Relaxed structures from a DFT study of one Ir atom on free-standing monolayer 1H-MoS2 with O in place of one S of the upper face

They can include metastable forms and reference structures, such as a clean host or a free molecule. Learned potentials proposed many of the starting structures, and made any amorphous part.

A slab (IrMo27OS53, net moment 3 μB), relaxed in r2SCAN+rVV10:
82
Lattice="14.2758 8.2421 0 -14.2758 8.2421 0 0 0 17" pbc="T T F"
S 0.007 16.466 6.285
S 1.601 2.744 6.39
S -1.602 2.751 6.378
S -6.354 5.5 6.439
S -3.181 5.501 6.422
S -0.002 5.509 6.408
S 3.173 5.495 6.428
S 6.342 5.493 6.44
S 9.51 5.494 6.439
S -11.11 8.241 6.436
S -4.767 8.249 6.446
S 4.759 8.246 6.443
S 7.932 8.246 6.439
S -1.589 8.255 6.442
S 1.583 8.253 6.442
S 11.1 8.25 6.405
S -9.514 10.984 6.439
S 6.332 10.994 6.449
S 9.504 10.992 6.425
S -7.946 8.248 6.451
S -6.344 10.991 6.45
S -3.168 10.998 6.456
S 0.012 10.998 6.47
S 3.162 11.005 6.466
S -1.569 13.75 6.472
S 4.74 13.739 6.457
S 1.537 13.754 6.533
Mo -1.532 0.91 7.901
Mo 1.528 0.908 7.917
Mo -0.003 3.656 7.939
Mo -6.346 3.665 7.993
Mo -3.171 3.657 7.966
Mo 3.163 3.656 7.978
Mo 6.34 3.664 8
Mo -11.11 6.425 8.029
Mo -7.934 6.415 8.002
Mo -4.76 6.409 7.992
Mo -1.589 6.407 7.979
Mo 1.582 6.405 7.981
Mo 4.754 6.407 7.993
Mo 7.926 6.414 7.995
Mo 11.089 6.431 7.992
Mo -9.54 9.162 8.005
Mo -6.355 9.16 8.006
Mo -3.178 9.159 8.004
Mo -0.003 9.155 8.011
Mo 3.175 9.153 8.003
Mo 6.349 9.159 8
Mo 9.531 9.165 7.984
Mo -4.76 11.911 8.009
Mo -1.574 11.896 8.021
Mo 4.756 11.908 8.018
Mo -0.039 14.767 8.005
Mo 1.585 11.894 8.055
O -0.016 0.098 8.989
S -1.561 2.71 9.495
S 1.547 2.713 9.507
S -4.744 2.75 9.537
S -3.166 5.479 9.535
S -0.005 5.47 9.521
S 3.159 5.482 9.541
S 7.948 8.249 9.549
S -11.193 8.272 9.546
S 11.176 8.272 9.517
S 4.74 2.753 9.551
S -9.499 5.507 9.57
S -6.341 5.495 9.552
S 6.338 5.498 9.553
S 9.506 5.509 9.554
S -7.95 8.247 9.561
S -4.765 8.236 9.556
S -1.593 8.225 9.553
S 1.585 8.224 9.553
S 4.764 8.233 9.554
S -6.352 10.992 9.561
S -3.181 10.985 9.567
S -0.008 10.977 9.586
S 3.192 10.957 9.58
S 6.354 10.989 9.56
S -1.63 13.747 9.574
S 1.792 13.638 9.769
Ir 0.06 14.453 10.715

A slab (IrMo27OS53, net moment 3 μB), relaxed in r2SCAN+rVV10:
82
Lattice="14.2758 8.2421 0 -14.2758 8.2421 0 0 0 17" pbc="T T F"
S -0.001 0.006 6.303
S -11.116 8.25 6.434
S 11.113 8.25 6.434
S -4.758 13.725 6.436
S -1.567 13.726 6.425
S 1.565 13.726 6.425
S 4.756 13.725 6.436
S -1.587 2.736 6.474
S 1.585 2.736 6.474
S -0.001 5.447 6.522
S -6.347 5.489 6.456
S -3.172 5.489 6.47
S 3.17 5.489 6.47
S 6.344 5.489 6.456
S -7.938 8.237 6.452
S -4.756 8.23 6.464
S -1.583 8.212 6.479
S 1.581 8.212 6.479
S 4.754 8.23 6.464
S 7.936 8.237 6.452
S -9.51 10.982 6.451
S -6.338 10.976 6.45
S -3.161 10.976 6.454
S -0.001 10.962 6.458
S 3.159 10.976 6.454
S 6.336 10.976 6.45
S 9.507 10.982 6.451
Mo -0.001 14.72 7.944
Mo -0.001 3.604 8.019
Mo -3.199 3.659 8.014
Mo 3.196 3.659 8.014
Mo -7.943 6.402 8.004
Mo -4.766 6.399 8.025
Mo -1.608 6.383 8.048
Mo 1.606 6.383 8.048
Mo 4.764 6.399 8.025
Mo 7.941 6.402 8.004
Mo -12.751 9.1 7.969
Mo -9.53 9.149 8.006
Mo -6.349 9.149 8.012
Mo -0.001 9.14 8.032
Mo 6.347 9.149 8.012
Mo 9.528 9.149 8.006
Mo 12.749 9.1 7.969
Mo -3.172 9.152 8.02
Mo 3.169 9.152 8.02
Mo -7.92 11.895 8.008
Mo -4.749 11.898 8.002
Mo -1.574 11.907 8.004
Mo 1.572 11.907 8.004
Mo 4.747 11.898 8.002
Mo 7.917 11.895 8.008
Mo -3.159 14.645 7.978
Mo 3.157 14.645 7.978
O -0.001 16.469 9.033
S -11.153 8.213 9.54
S 11.151 8.213 9.54
S -1.549 13.782 9.533
S 1.547 13.782 9.533
S -1.693 2.635 9.631
S 1.691 2.635 9.631
S -6.365 5.484 9.567
S -3.194 5.468 9.593
S 3.192 5.468 9.593
S 6.362 5.484 9.567
S -7.947 8.232 9.563
S -4.766 8.238 9.573
S -1.599 8.238 9.587
S 1.597 8.238 9.587
S 4.764 8.238 9.573
S 7.944 8.232 9.563
S -9.499 10.974 9.567
S -6.334 10.983 9.564
S -3.162 10.998 9.565
S -0.001 10.993 9.57
S 3.16 10.998 9.565
S 6.332 10.983 9.564
S 9.496 10.974 9.567
S -4.737 13.734 9.55
S 4.735 13.734 9.55
S -0.001 5.584 9.733
Ir -0.001 3.583 10.697

A slab (IrMo27OS53, net moment 3 μB), relaxed in r2SCAN+rVV10:
82
Lattice="14.2758 8.2421 0 -14.2758 8.2421 0 0 0 17" pbc="T T F"
S -0.001 16.455 6.288
S -11.115 8.237 6.433
S 11.113 8.237 6.433
S -0.001 10.957 6.448
S -4.768 13.713 6.441
S -1.578 13.706 6.414
S 1.576 13.706 6.414
S 4.766 13.713 6.441
S -1.57 2.727 6.492
S 1.568 2.727 6.491
S -6.338 5.475 6.472
S -3.168 5.463 6.491
S -0.001 5.462 6.508
S 3.165 5.463 6.491
S 6.336 5.476 6.472
S -7.943 8.227 6.466
S -4.762 8.213 6.475
S -1.589 8.217 6.474
S 1.586 8.217 6.474
S 4.76 8.213 6.475
S 7.94 8.227 6.466
S -9.53 10.975 6.473
S -6.352 10.964 6.463
S -3.173 10.966 6.453
S 3.171 10.966 6.453
S 6.349 10.964 6.463
S 9.528 10.975 6.473
Mo -0.001 14.687 7.929
Mo -3.17 3.636 8.047
Mo -0.001 3.639 8.029
Mo 3.167 3.636 8.046
Mo -7.941 6.391 8.015
Mo -4.759 6.386 8.04
Mo 4.757 6.386 8.04
Mo 7.938 6.391 8.015
Mo -12.774 9.063 7.954
Mo -9.54 9.137 8.019
Mo -6.353 9.137 8.024
Mo -3.175 9.146 8.022
Mo -0.001 9.144 8.025
Mo 3.173 9.146 8.022
Mo 6.351 9.137 8.024
Mo 9.538 9.137 8.019
Mo 12.772 9.063 7.955
Mo -7.931 11.883 8.024
Mo -4.756 11.888 8.008
Mo -1.578 11.895 7.997
Mo 1.576 11.895 7.997
Mo 4.754 11.888 8.008
Mo 7.929 11.883 8.024
Mo -3.16 14.631 7.976
Mo 3.158 14.631 7.976
Mo -1.595 6.401 8.05
Mo 1.593 6.401 8.05
O -0.001 16.42 9.032
S -11.17 8.197 9.541
S 11.168 8.197 9.541
S -1.55 13.763 9.527
S 1.547 13.763 9.526
S -6.359 5.474 9.581
S -3.172 5.466 9.603
S 3.17 5.466 9.603
S 6.357 5.474 9.581
S -7.952 8.22 9.574
S -4.764 8.229 9.583
S -1.596 8.249 9.588
S 1.593 8.249 9.588
S 4.761 8.229 9.583
S 7.95 8.22 9.575
S -9.511 10.959 9.584
S -6.338 10.972 9.575
S -3.164 10.991 9.565
S -0.001 10.991 9.564
S 3.161 10.991 9.565
S 6.335 10.972 9.575
S 9.509 10.959 9.584
S -4.735 13.724 9.555
S 4.733 13.724 9.555
S -1.642 2.573 9.66
S 1.64 2.573 9.659
S -0.001 5.603 9.69
Ir -0.001 3.638 10.712

A slab (IrMo27OS53, net moment 3 μB), relaxed in r2SCAN+rVV10:
82
Lattice="14.2758 8.2421 0 -14.2758 8.2421 0 0 0 17" pbc="T T F"
Ir -1.65 0.958 6.312
S 0.111 16.411 7.198
S -1.569 2.889 7.404
S 10.998 8.154 7.399
S -4.768 2.755 7.525
S 1.611 2.757 7.495
S -9.515 5.493 7.545
S 0.014 5.527 7.542
S 7.908 8.238 7.549
S -11.092 8.261 7.513
S -4.776 13.707 7.542
S -1.58 13.704 7.496
S 1.574 13.714 7.514
S -6.348 5.504 7.562
S -3.182 5.519 7.551
S 3.179 5.5 7.566
S 6.34 5.492 7.57
S -7.931 8.246 7.565
S -4.763 8.248 7.578
S -1.588 8.248 7.572
S 1.59 8.247 7.575
S 4.752 8.242 7.576
S -9.504 10.994 7.557
S -6.347 10.982 7.575
S -3.174 10.979 7.567
S 0.003 10.973 7.558
S 3.168 10.986 7.566
S 6.336 10.988 7.561
Mo -1.53 0.887 8.975
Mo 1.516 0.9 8.995
Mo -0.024 14.714 8.999
Mo 3.17 3.649 9.099
Mo -6.344 3.663 9.103
Mo -3.17 3.658 9.07
Mo 0.025 3.66 9.058
Mo 6.344 3.662 9.128
Mo -11.127 6.423 9.069
Mo -7.943 6.413 9.115
Mo -4.76 6.41 9.124
Mo -1.584 6.406 9.112
Mo 1.589 6.41 9.123
Mo 4.758 6.408 9.131
Mo 7.938 6.411 9.11
Mo -9.534 9.161 9.106
Mo -6.352 9.156 9.134
Mo -3.172 9.159 9.133
Mo 0.001 9.158 9.13
Mo 3.171 9.164 9.133
Mo 6.345 9.158 9.122
Mo 9.527 9.16 9.067
Mo -4.757 11.902 9.123
Mo -1.575 11.911 9.102
Mo 1.575 11.916 9.107
Mo 4.75 11.912 9.115
Mo -3.15 14.629 9.059
O 14.246 8.256 10.023
S -1.55 2.659 10.569
S 1.551 2.674 10.613
S -11.196 8.251 10.614
S 11.202 8.255 10.566
S 9.54 10.975 10.636
S -1.541 13.799 10.617
S 1.532 13.81 10.616
S 4.741 2.739 10.671
S -9.554 5.515 10.655
S -6.352 5.487 10.671
S -3.164 5.465 10.662
S 0 5.462 10.657
S 3.166 5.471 10.676
S 6.356 5.499 10.68
S 9.547 5.512 10.656
S -7.96 8.241 10.677
S -4.761 8.238 10.688
S -1.585 8.231 10.683
S 1.586 8.239 10.687
S 4.763 8.244 10.686
S 7.964 8.249 10.659
S -6.344 10.992 10.687
S -3.157 11.006 10.678
S -0.001 11.006 10.674
S 3.16 11.013 10.677
S 6.348 10.998 10.67

A slab (IrMo27OS53, net moment 3 μB), relaxed in r2SCAN+rVV10:
82
Lattice="14.2758 8.2421 0 -14.2758 8.2421 0 0 0 17" pbc="T T F"
Ir -0.002 1.845 6.189
S -0.001 16.447 7.44
S -1.54 2.742 7.619
S 1.538 2.742 7.619
S -11.117 8.256 7.634
S 11.115 8.256 7.634
S -4.769 2.754 7.669
S 4.767 2.754 7.669
S -6.35 5.501 7.684
S -3.177 5.506 7.687
S -0.001 5.511 7.686
S 3.175 5.506 7.686
S 6.348 5.501 7.684
S -7.939 8.247 7.678
S -4.761 8.247 7.694
S -1.588 8.243 7.701
S 1.586 8.243 7.701
S 4.759 8.247 7.694
S 7.937 8.247 7.678
S -6.34 10.989 7.685
S -3.168 10.985 7.691
S -0.001 10.977 7.694
S 3.165 10.985 7.691
S 6.338 10.99 7.685
S -4.757 13.734 7.668
S -1.569 13.713 7.657
S 1.567 13.713 7.657
S 4.755 13.733 7.668
Mo -6.349 3.665 9.235
Mo -3.181 3.658 9.219
Mo -0.001 3.671 9.236
Mo 3.179 3.659 9.219
Mo 6.347 3.665 9.235
Mo -7.946 6.415 9.233
Mo -4.764 6.412 9.245
Mo 4.762 6.412 9.245
Mo 7.943 6.415 9.233
Mo -12.761 9.106 9.152
Mo 12.759 9.106 9.152
Mo -9.544 9.163 9.219
Mo -6.355 9.16 9.243
Mo 6.353 9.16 9.243
Mo 9.541 9.163 9.219
Mo -4.753 11.91 9.239
Mo -1.58 11.908 9.243
Mo 1.578 11.908 9.243
Mo 4.75 11.91 9.239
Mo -3.153 14.66 9.201
Mo -0.001 14.687 9.181
Mo 3.151 14.66 9.201
Mo -1.587 6.406 9.25
Mo 1.585 6.406 9.25
Mo -3.176 9.16 9.254
Mo -0.001 9.156 9.258
Mo 3.174 9.16 9.254
O -0.001 16.46 10.206
S -1.57 2.681 10.745
S 1.568 2.682 10.745
S -11.185 8.248 10.747
S 11.182 8.248 10.747
S -4.748 2.746 10.782
S 4.746 2.746 10.782
S -9.547 5.513 10.78
S -6.358 5.497 10.794
S -3.178 5.472 10.796
S -0.001 5.482 10.808
S 3.175 5.473 10.796
S 6.356 5.497 10.793
S 9.545 5.513 10.78
S -7.964 8.248 10.787
S -4.771 8.243 10.804
S -1.592 8.237 10.811
S 1.59 8.237 10.811
S 4.768 8.243 10.804
S 7.961 8.248 10.787
S -6.346 10.996 10.796
S -3.17 11.002 10.804
S -0.001 10.998 10.807
S 3.168 11.002 10.804
S 6.343 10.996 10.796
S -1.557 13.783 10.77
S 1.554 13.783 10.77

A slab (IrMo27OS53, net moment 3 μB), relaxed in r2SCAN+rVV10:
82
Lattice="14.2758 8.2421 0 -14.2758 8.2421 0 0 0 17" pbc="T T F"
S -0.001 0.168 6.543
S -1.616 2.793 6.753
S 1.614 2.793 6.753
S -6.335 5.492 6.821
S -3.162 5.527 6.818
S 3.16 5.527 6.819
S 6.333 5.492 6.821
S -0.001 5.552 6.813
S -11.093 8.197 6.847
S -7.939 8.244 6.836
S 7.937 8.244 6.836
S 11.091 8.197 6.847
S -9.52 10.985 6.812
S 9.518 10.985 6.812
S -4.752 8.257 6.861
S -1.564 8.304 6.916
S 1.562 8.304 6.916
S 4.75 8.257 6.861
S -6.343 10.986 6.853
S 6.341 10.986 6.853
S -4.756 13.724 6.904
S 4.753 13.724 6.905
S -3.153 11.006 6.969
S 3.151 11.006 6.969
S -1.615 13.708 7.057
S 1.613 13.708 7.057
S -0.001 11.092 7.155
Mo -1.54 0.956 8.27
Mo 1.538 0.956 8.27
Mo -0.001 3.681 8.317
Mo -0.001 14.961 8.303
Mo -6.324 3.658 8.383
Mo -3.168 3.675 8.354
Mo 3.166 3.675 8.354
Mo 6.322 3.658 8.383
Mo -7.895 6.412 8.395
Mo -4.754 6.402 8.386
Mo -1.587 6.418 8.403
Mo 1.585 6.418 8.403
Mo 4.752 6.402 8.386
Mo 7.893 6.412 8.395
Mo -9.539 9.169 8.386
Mo -6.368 9.153 8.405
Mo 6.366 9.153 8.405
Mo 9.537 9.169 8.386
Mo -11.039 6.413 8.518
Mo 11.037 6.413 8.518
Mo -3.201 9.139 8.468
Mo 3.199 9.139 8.468
Mo -0.001 9.155 8.535
Mo -4.811 11.878 8.466
Mo 4.808 11.878 8.466
Mo -1.744 11.861 8.711
Mo 1.742 11.861 8.711
O -0.001 0.185 9.335
S -1.555 2.735 9.876
S 1.553 2.735 9.876
S -4.728 2.757 9.931
S 4.726 2.757 9.931
S -6.313 5.482 9.945
S -3.168 5.475 9.938
S -0.001 5.462 9.929
S 3.166 5.475 9.938
S 6.311 5.482 9.945
S -11.18 8.317 9.937
S 11.178 8.317 9.937
S -9.373 5.496 9.998
S 9.37 5.496 9.998
S -7.958 8.249 9.951
S -4.809 8.197 9.973
S -1.613 8.191 10.024
S 1.611 8.191 10.025
S 4.807 8.197 9.973
S 7.956 8.249 9.951
S -6.423 10.968 9.977
S 6.421 10.968 9.977
Ir -0.001 13.59 10.045
S -3.35 10.865 10.112
S 3.348 10.865 10.112
S -0.001 10.916 10.188
S -2.185 13.561 10.456
S 2.183 13.561 10.457

A slab (IrMo27OS53, net moment 3 μB), relaxed in r2SCAN+rVV10:
82
Lattice="14.2758 8.2421 0 -14.2758 8.2421 0 0 0 17" pbc="T T F"
S 0.094 0.358 6.775
S 1.621 3.149 6.84
S 4.734 2.756 7.015
S -1.608 2.866 6.969
S -6.354 5.423 7.047
S -3.217 5.5 7.03
S 6.348 5.485 7.046
S 3.216 5.63 7.017
S -0.037 5.659 6.994
S -11.219 8.225 7.032
S -8.011 8.192 7.038
S -4.87 8.159 7.043
S -1.659 8.243 7.046
S 11.213 8.178 7.042
S 1.595 8.279 7.047
S -3.369 10.813 7.01
S -6.435 10.926 7.042
S 3.212 10.919 7.042
S 9.537 10.934 7.043
S -1.803 13.454 7.005
S 1.627 13.617 7.02
S 4.851 13.614 6.98
S 4.816 8.25 7.053
S 7.995 8.203 7.058
S -0.058 10.893 7.082
S 6.385 10.924 7.058
S -4.811 13.659 7.052
Mo 1.551 1.476 8.423
Mo -1.459 1.046 8.487
Mo -0.003 3.844 8.517
Mo 1.116 15.592 8.473
Mo 6.294 3.643 8.595
Mo -3.173 3.674 8.577
Mo 3.182 3.805 8.552
Mo -7.943 6.34 8.602
Mo -4.808 6.354 8.607
Mo -1.641 6.438 8.589
Mo 4.792 6.443 8.607
Mo 7.933 6.371 8.61
Mo 1.589 6.473 8.586
Mo -6.442 9.094 8.605
Mo -3.306 9.06 8.613
Mo -0.037 9.107 8.613
Mo 3.215 9.134 8.62
Mo 6.407 9.119 8.621
Mo 9.608 9.104 8.595
Mo -9.594 9.159 8.564
Mo -1.853 11.645 8.613
Mo -4.86 11.804 8.609
Mo 1.655 11.769 8.622
Mo 4.798 11.836 8.618
Mo 7.954 11.844 8.611
Ir -0.221 13.688 8.609
Mo -3.197 14.533 8.592
Mo 3.372 14.472 8.579
O 0.15 0.465 9.578
S -11.325 8.249 10.006
S 4.689 2.742 10.125
S -1.535 2.804 10.092
S -0.03 5.588 10.134
S -8.048 8.205 10.143
S 11.309 8.198 10.08
S 9.572 10.933 10.15
S 1.566 3.02 10.151
S -6.356 5.429 10.17
S -3.196 5.474 10.156
S 6.341 5.471 10.165
S 3.19 5.577 10.152
S -4.877 8.155 10.176
S -1.656 8.217 10.166
S 1.589 8.247 10.168
S 4.813 8.234 10.183
S 8.02 8.203 10.165
S -3.371 10.815 10.216
S -6.449 10.927 10.167
S -0.062 10.89 10.154
S 3.212 10.921 10.202
S 6.392 10.93 10.18
S -1.806 13.471 10.205
S 4.827 13.646 10.225
S -4.798 13.668 10.157
S 1.616 13.664 10.161

A slab (IrMo27OS53, net moment 3 μB), relaxed in r2SCAN+rVV10:
82
Lattice="14.2758 8.2421 0 -14.2758 8.2421 0 0 0 17" pbc="T T F"
S -1.983 13.499 6.489
S 9.368 5.444 6.822
S 11.13 8.279 6.844
S -3.288 10.888 6.832
S -1.581 2.741 6.888
S 1.597 2.803 6.876
S -6.368 5.478 6.935
S -3.191 5.489 6.879
S -0.012 5.526 6.869
S 3.158 5.508 6.9
S 6.284 5.456 6.897
S -4.835 8.207 6.908
S -1.614 8.246 6.865
S 4.755 8.248 6.894
S 7.921 8.231 6.875
S -14.223 8.269 6.918
S 1.576 8.263 6.883
S -6.441 10.93 6.907
S 0.049 11.005 6.885
S 6.346 10.982 6.922
S 9.511 10.976 6.885
S -8.02 8.219 7.005
S -9.569 10.925 6.981
S 3.176 11.018 6.968
S 4.756 13.723 7.005
S -11.168 8.184 7.142
S 1.651 13.759 7.111
Ir -0.423 14.45 7.942
Mo -1.681 11.875 8.305
Mo -3.247 14.589 8.285
Mo -1.529 0.933 8.446
Mo -3.174 3.657 8.435
Mo -0.001 3.717 8.442
Mo -1.604 6.423 8.426
Mo 1.565 6.438 8.441
Mo 7.883 6.392 8.426
Mo -3.219 9.122 8.43
Mo 9.533 9.128 8.422
Mo -0.032 9.168 8.427
Mo -4.83 11.867 8.406
Mo 6.301 3.647 8.488
Mo 3.143 3.708 8.491
Mo -7.909 6.376 8.545
Mo -4.763 6.386 8.463
Mo 4.74 6.419 8.453
Mo -6.388 9.132 8.502
Mo 3.171 9.145 8.46
Mo 6.358 9.139 8.454
Mo 4.809 11.874 8.533
Mo 7.948 11.873 8.472
Mo 1.516 1.153 8.577
Mo -9.568 9.144 8.599
Mo 1.61 11.887 8.563
Mo 3.314 14.525 8.741
Mo 0.856 15.291 9.677
O 0.011 0.538 9.833
S -1.619 13.726 9.797
S 11.158 8.173 9.925
S -3.208 10.981 9.936
S -4.776 13.721 9.93
S -1.597 2.768 9.984
S -3.16 5.483 9.997
S -0.029 5.541 9.996
S 6.321 5.5 10.015
S 3.151 5.554 10.019
S -4.768 8.218 10.022
S -1.612 8.247 9.986
S 4.765 8.233 10.011
S 7.955 8.213 9.991
S 1.548 8.26 9.998
S 6.401 10.926 10.048
S 9.549 10.942 9.998
S -6.366 10.986 10.027
S -0.088 11.004 9.971
S 4.723 2.785 10.081
S 1.555 2.934 10.107
S -6.285 5.449 10.05
S -7.933 8.225 10.107
S 3.212 10.901 10.055
S -9.332 5.388 10.186
S -11.225 8.265 10.186
S 1.982 13.436 10.511

A slab (IrMo27OS53, net moment 3 μB), relaxed in r2SCAN+rVV10:
82
Lattice="14.2758 8.2421 0 -14.2758 8.2421 0 0 0 17" pbc="T T F"
S -1.981 13.499 6.703
S 0.024 0.186 6.778
S 1.83 13.63 6.869
S 4.76 2.75 7.036
S -4.76 2.75 7.021
S -1.603 2.79 6.972
S 1.618 2.779 6.992
S -9.478 5.501 7.042
S -6.339 5.487 7.036
S -3.179 5.501 7.02
S 0.003 5.512 7.005
S 3.176 5.506 7.022
S 6.323 5.489 7.03
S 9.433 5.477 7.011
S -7.938 8.241 7.046
S -4.785 8.222 7.032
S -1.596 8.233 7.01
S 1.595 8.241 7.015
S 4.773 8.238 7.029
S 7.931 8.246 7.022
S -11.088 8.262 7.041
S 11.106 8.255 6.996
S -3.236 10.92 7.008
S -6.377 10.97 7.028
S 0.006 10.972 7.005
S 3.208 10.96 7.02
S 6.356 10.988 7.034
Ir -0.14 14.512 7.38
Mo -1.548 0.973 8.498
Mo 1.591 0.972 8.539
Mo 0.002 3.672 8.546
Mo 11.056 6.386 8.528
Mo -1.637 11.869 8.524
Mo -6.334 3.657 8.591
Mo -3.163 3.67 8.569
Mo 3.171 3.682 8.582
Mo 6.334 3.663 8.594
Mo -11.045 6.433 8.601
Mo -7.91 6.405 8.603
Mo -4.758 6.399 8.591
Mo -1.585 6.41 8.57
Mo 1.586 6.415 8.573
Mo 4.753 6.412 8.589
Mo 7.902 6.412 8.581
Mo -3.192 9.126 8.578
Mo 3.186 9.148 8.581
Mo -9.521 9.171 8.605
Mo -6.357 9.151 8.598
Mo -0.005 9.151 8.56
Mo 6.356 9.157 8.588
Mo 9.534 9.157 8.568
Mo -4.795 11.884 8.572
Mo 1.623 11.874 8.558
Mo 4.775 11.898 8.592
Mo -0.016 14.871 9.63
O 0.02 0.274 9.725
S -4.737 2.737 10.133
S -1.566 2.741 10.108
S 1.574 2.76 10.122
S -3.159 5.488 10.136
S 0 5.489 10.12
S 3.161 5.506 10.143
S 6.333 5.497 10.149
S 9.484 5.497 10.111
S -4.765 8.227 10.149
S -1.582 8.236 10.129
S 1.578 8.244 10.128
S 4.767 8.241 10.144
S 7.952 8.246 10.138
S 11.178 8.241 10.066
S -11.138 8.278 10.138
S -3.191 10.956 10.111
S -0.01 10.999 10.079
S 3.185 10.966 10.137
S 6.357 10.983 10.15
S 4.747 2.764 10.152
S -9.479 5.492 10.157
S -6.328 5.481 10.157
S -7.935 8.241 10.16
S -6.357 10.985 10.152
S -1.82 13.607 10.28
S 1.78 13.644 10.297

A slab (IrMo27OS53, net moment 3 μB), relaxed in r2SCAN+rVV10:
82
Lattice="14.2758 8.2421 0 -14.2758 8.2421 0 0 0 17" pbc="T T F"
S 10.878 8.122 6.627
S -9.501 5.486 6.843
S -6.338 5.505 6.847
S 7.843 8.219 6.811
S 3.168 10.973 6.847
S 6.333 10.979 6.832
S -4.809 13.684 6.821
S 4.715 2.747 6.92
S -4.753 2.787 6.852
S -3.164 5.521 6.909
S 3.135 5.453 6.936
S 6.294 5.469 6.865
S -14.234 8.233 6.878
S -11.074 8.245 6.884
S -7.927 8.246 6.867
S -1.583 8.244 6.891
S 1.569 8.226 6.897
S 4.716 8.21 6.861
S -4.751 8.26 6.861
S -6.372 10.983 6.86
S -3.166 10.998 6.86
S -0.005 10.987 6.868
S -1.534 13.741 6.857
S 1.595 13.727 6.865
S -1.579 2.865 6.952
S 0.003 5.479 6.981
S 1.531 2.709 7.084
Mo 12.455 9.075 8.12
Mo 11.06 6.391 8.341
Mo 9.443 9.136 8.337
Mo -11.062 6.39 8.421
Mo -7.92 6.402 8.409
Mo -4.773 6.439 8.423
Mo 4.739 6.4 8.447
Mo 7.898 6.395 8.385
Mo 6.309 9.146 8.393
Mo -6.341 9.162 8.419
Mo -3.173 9.18 8.428
Mo -0.006 9.176 8.444
Mo 3.165 9.158 8.425
Mo -7.941 11.895 8.439
Mo -4.775 11.895 8.405
Mo -1.584 11.927 8.418
Mo 1.599 11.891 8.414
Mo 4.761 11.893 8.396
Mo 7.915 11.903 8.393
Mo 0.068 14.656 8.441
Mo -3.206 3.716 8.485
Mo 3.172 3.651 8.527
Mo 1.585 6.433 8.496
Mo -1.589 6.453 8.487
Mo -9.491 9.138 8.455
Mo -12.562 9.014 8.569
Mo -0.029 3.777 8.67
S 11.033 8.221 9.843
O 0.524 16.156 9.823
Ir -0.568 1.292 9.907
S 9.504 5.495 9.934
S 7.901 8.231 9.932
S 9.467 10.953 9.944
S -1.587 13.8 9.942
S -6.353 5.481 9.965
S 3.186 5.509 10.049
S 6.349 5.494 9.982
S -3.231 5.574 10.014
S -7.892 8.22 9.984
S 4.752 8.247 9.98
S -4.763 8.267 9.981
S -1.601 8.3 10.014
S 1.591 8.292 10.012
S -9.481 10.971 10.029
S -6.34 10.988 9.98
S -3.176 11.02 9.974
S -0.003 11.018 9.982
S 3.187 10.989 9.97
S 6.338 10.977 9.95
S 1.629 13.691 9.976
S 4.788 13.703 9.967
S 1.635 2.712 10.148
S 0.013 5.649 10.114
S -10.967 8.155 10.064
S -1.682 3.203 10.373

A slab (IrMo27OS53, net moment 3 μB), relaxed in r2SCAN+rVV10:
82
Lattice="14.2758 8.2421 0 -14.2758 8.2421 0 0 0 17" pbc="T T F"
S 11.202 8.057 6.035
S -1.699 3.099 7.411
S 9.462 10.993 7.638
S 1.603 2.66 7.749
S 0.008 5.506 7.737
S -3.226 5.611 7.716
Mo 11.404 9.339 7.73
S 0.12 16.364 7.721
S -6.355 5.532 7.765
S 3.178 5.464 7.787
S 6.361 5.502 7.805
S 9.563 5.56 7.791
S -11.04 8.21 7.779
S 1.586 8.227 7.803
S 4.748 8.215 7.811
S 7.902 8.246 7.801
S -7.901 8.264 7.784
S -4.749 8.296 7.786
S -1.579 8.27 7.787
S 3.178 10.95 7.814
S -9.498 10.988 7.782
S -6.317 11.028 7.797
S -3.138 11.026 7.811
S 0.012 10.986 7.819
S 6.31 10.957 7.794
S 1.636 13.666 7.803
S 4.784 13.71 7.782
S -1.531 13.761 7.831
Mo -0.039 3.603 9.209
Mo -3.266 3.747 9.203
Mo 3.16 3.617 9.326
Mo -6.363 3.684 9.303
Mo 6.355 3.67 9.349
Mo -7.922 6.424 9.334
Mo -1.6 6.405 9.301
Mo 1.577 6.371 9.33
Mo -4.766 6.453 9.329
Mo 11.133 6.467 9.346
Mo -12.656 9.032 9.329
Mo -9.485 9.159 9.34
Mo -6.325 9.189 9.349
Mo 3.222 14.617 9.346
Mo 4.753 6.386 9.36
Mo 7.961 6.432 9.354
Ir 13.021 8.837 9.427
Mo 0.004 9.146 9.363
Mo 3.17 9.121 9.372
Mo 6.322 9.133 9.378
Mo -3.16 9.181 9.355
Mo 9.378 9.278 9.359
Mo -4.727 11.949 9.353
Mo -1.552 11.925 9.38
Mo 1.612 11.867 9.379
Mo 4.764 11.888 9.356
Mo 0.135 14.648 9.372
S -1.628 2.592 10.627
O -13.884 8.022 10.581
S 1.515 2.674 10.835
S -0.034 5.39 10.825
S 11.153 8.34 10.768
S 4.753 2.744 10.896
S -4.779 2.838 10.865
S 3.149 5.44 10.893
S -9.48 5.484 10.907
S -6.347 5.504 10.877
S -3.176 5.482 10.854
S 6.364 5.492 10.905
S 9.58 5.546 10.906
S -11.055 8.216 10.898
S -1.586 8.213 10.896
S 1.572 8.187 10.912
S 4.743 8.202 10.932
S -7.906 8.254 10.9
S -4.749 8.265 10.908
S -6.321 11.022 10.906
S -3.154 11.017 10.918
S 0.011 10.973 10.935
S 3.196 10.953 10.93
S 6.361 10.993 10.898
S 1.661 13.699 10.935
S -1.532 13.803 10.919
S 7.913 8.222 10.965
